Relaxed crystal structures

CaAl4 (I4/mmm), relaxed in r2SCAN:
{"group": "I4/mmm", "cell": {"a": 4.34, "c": 11.167}, "sites": [["Ca", "2a", 0, 0, 0], ["Al", "4d", 0, 0.5, 0.25], ["Al", "4e", 0, 0, 0.386]]}

CaYAl4 (F-43m), relaxed in r2SCAN:
{"group": "F-43m", "cell": {"a": 7.909}, "sites": [["Ca", "4a", 0, 0, 0], ["Y", "4c", 0.25, 0.25, 0.25], ["Al", "16e", 0.6247, 0.6247, 0.6247]]}

CaMgAl4 (F-43m), relaxed in r2SCAN:
{"group": "F-43m", "cell": {"a": 7.82}, "sites": [["Ca", "4a", 0, 0, 0], ["Mg", "4c", 0.25, 0.25, 0.25], ["Al", "16e", 0.625, 0.625, 0.625]]}

SrCaAl4 (F-43m), relaxed in r2SCAN:
{"group": "F-43m", "cell": {"a": 8.127}, "sites": [["Ca", "4a", 0, 0, 0], ["Sr", "4c", 0.25, 0.25, 0.25], ["Al", "16e", 0.6252, 0.6252, 0.6252]]}

CaZn2Al2 (I4/mmm), relaxed in PBEsol:
{"group": "I4/mmm", "cell": {"a": 4.085, "c": 11.198}, "sites": [["Ca", "2a", 0, 0, 0], ["Al", "4d", 0, 0.5, 0.25], ["Zn", "4e", 0, 0, 0.3914]]}

NaCaAl4 (F-43m), relaxed in PBEsol:
{"group": "F-43m", "cell": {"a": 7.913}, "sites": [["Ca", "4a", 0, 0, 0], ["Na", "4c", 0.25, 0.25, 0.25], ["Al", "16e", 0.6253, 0.6253, 0.6253]]}

Ca2Al3Si (R-3m), relaxed in PBEsol:
{"group": "R-3m", "cell": {"a": 5.484, "c": 13.695}, "sites": [["Ca", "6c", 0, 0, 0.3742], ["Si", "3a", 0, 0, 0], ["Al", "9d", 0.5, 0, 0.5]]}

NaCaAl4 (F-43m), relaxed in r2SCAN:
{"group": "F-43m", "cell": {"a": 7.938}, "sites": [["Ca", "4a", 0, 0, 0], ["Na", "4c", 0.25, 0.25, 0.25], ["Al", "16e", 0.6252, 0.6252, 0.6252]]}

LiCaAl4 (F-43m), relaxed in r2SCAN:
{"group": "F-43m", "cell": {"a": 7.814}, "sites": [["Ca", "4a", 0, 0, 0], ["Li", "4c", 0.25, 0.25, 0.25], ["Al", "16e", 0.6252, 0.6252, 0.6252]]}

Ca2ZnAl3 (R-3m), relaxed in PBEsol:
{"group": "R-3m", "cell": {"a": 5.59, "c": 13.532}, "sites": [["Ca", "6c", 0, 0, 0.3757], ["Zn", "3a", 0, 0, 0], ["Al", "9d", 0.5, 0, 0.5]]}

CaNiAl2 (Cmcm), relaxed in PBEsol:
{"group": "Cmcm", "cell": {"a": 4.034, "b": 10.224, "c": 7.022}, "sites": [["Ca", "4c", 0, 0.4476, 0.25], ["Ni", "4c", 0, 0.7199, 0.25], ["Al", "8f", 0, 0.1681, 0.0578]]}

LiCa3Al8 (P-4m2), relaxed in r2SCAN:
{"group": "P-4m2", "cell": {"a": 5.591, "c": 7.904}, "sites": [["Li", "1a", 0, 0, 0], ["Ca", "1c", 0.5, 0.5, 0.5], ["Ca", "2g", 0, 0.5, 0.7592], ["Al", "4j", 0.2506, 0, 0.6253], ["Al", "4k", 0.7487, 0.5, 0.1253]]}
